Relaxed surfaces of Nb2GaC (P63/mmc)

Miller indices refer to the conventional cell with roughly a = 3.1 Å, c = 13.6 Å. A slab's termination, or an adsorbate's site, needn't be the most stable one. Unless it was free, the lattice is the bulk crystal's, which may come from another functional.

A (0001) slab with H added as an adsorbate (6 C, 6 Ga, 1 H and 12 Nb atoms), relaxed in r2SCAN with the first 15 atoms held:
25
Lattice="0 5.4365 0 -4.7082 2.7183 0 0 0 26.1637" pbc="T T F"
Ga -1.569 0.906 6.136
Ga -3.139 3.624 6.136
Ga 0 3.624 6.136
Nb -3.139 1.812 8.31
Nb 0 1.812 8.31
Nb -1.569 4.53 8.31
C 0 0 9.528
C -1.569 2.718 9.528
C -3.139 5.437 9.528
Nb -1.569 0.906 10.748
Nb -3.139 3.624 10.748
Nb 0 3.624 10.748
Ga -3.139 1.812 12.916
Ga 0 1.812 12.916
Ga -1.569 4.53 12.916
Nb -1.571 0.907 15.065
Nb -3.14 3.625 15.098
Nb -0.002 3.625 15.098
C -0.022 0.013 16.313
C -1.571 2.696 16.313
C -3.12 5.449 16.313
Nb -3.143 1.814 17.484
Nb 0 1.814 17.485
Nb -1.571 4.53 17.485
H -1.573 0.908 18.486

A (0001) slab with H added as an adsorbate (6 C, 6 Ga, 1 H and 12 Nb atoms), relaxed in r2SCAN with the first 15 atoms held:
25
Lattice="0 5.4365 0 -4.7082 2.7183 0 0 0 26.1637" pbc="T T F"
Ga -1.569 0.906 6.136
Ga -3.139 3.624 6.136
Ga 0 3.624 6.136
Nb -3.139 1.812 8.31
Nb 0 1.812 8.31
Nb -1.569 4.53 8.31
C 0 0 9.528
C -1.569 2.718 9.528
C -3.139 5.437 9.528
Nb -1.569 0.906 10.748
Nb -3.139 3.624 10.748
Nb 0 3.624 10.748
Ga -3.139 1.812 12.916
Ga 0 1.812 12.916
Ga -1.569 4.53 12.916
Nb -1.578 0.911 15.086
Nb -3.13 3.629 15.086
Nb 0 3.614 15.086
C 0 0 16.244
C -1.569 2.718 16.349
C -3.139 5.437 16.349
Nb -3.184 1.838 17.493
Nb 0 1.761 17.493
Nb -1.525 4.556 17.493
H 0 0 18.64

A (0001) slab (6 C, 6 Ga and 12 Nb atoms), relaxed in HSE06+D4 with the first 15 atoms held:
24
Lattice="0 5.4365 0 -4.7082 2.7183 0 0 0 26.1637" pbc="T T F"
Ga -1.569 0.906 6.136
Ga -3.139 3.624 6.136
Ga 0 3.624 6.136
Nb -3.139 1.812 8.31
Nb 0 1.812 8.31
Nb -1.569 4.53 8.31
C 0 0 9.528
C -1.569 2.718 9.528
C -3.139 5.437 9.528
Nb -1.569 0.906 10.748
Nb -3.139 3.624 10.748
Nb 0 3.624 10.748
Ga -3.139 1.812 12.916
Ga 0 1.812 12.916
Ga -1.569 4.53 12.916
Nb -1.569 0.906 15.064
Nb -3.139 3.624 15.064
Nb 0 3.624 15.064
C 0 0 16.276
C -1.569 2.718 16.276
C -3.139 5.437 16.276
Nb -3.139 1.812 17.393
Nb 0 1.812 17.393
Nb -1.569 4.53 17.393

A (0001) slab with H added as an adsorbate (6 C, 6 Ga, 1 H and 12 Nb atoms), relaxed in HSE06+D4 with the first 15 atoms held:
25
Lattice="0 5.4365 0 -4.7082 2.7183 0 0 0 26.1637" pbc="T T F"
Ga -1.569 0.906 6.136
Ga -3.139 3.624 6.136
Ga 0 3.624 6.136
Nb -3.139 1.812 8.31
Nb 0 1.812 8.31
Nb -1.569 4.53 8.31
C 0 0 9.528
C -1.569 2.718 9.528
C -3.139 5.437 9.528
Nb -1.569 0.906 10.748
Nb -3.139 3.624 10.748
Nb 0 3.624 10.748
Ga -3.139 1.812 12.916
Ga 0 1.812 12.916
Ga -1.569 4.53 12.916
Nb -1.569 0.906 15.043
Nb -3.139 3.624 15.077
Nb 0 3.624 15.077
C -0.02 0.012 16.263
C -1.569 2.695 16.263
C -3.118 5.448 16.263
Nb -3.142 1.814 17.41
Nb -4.705 4.532 17.41
Nb -1.569 4.527 17.41
H -1.57 0.906 18.411
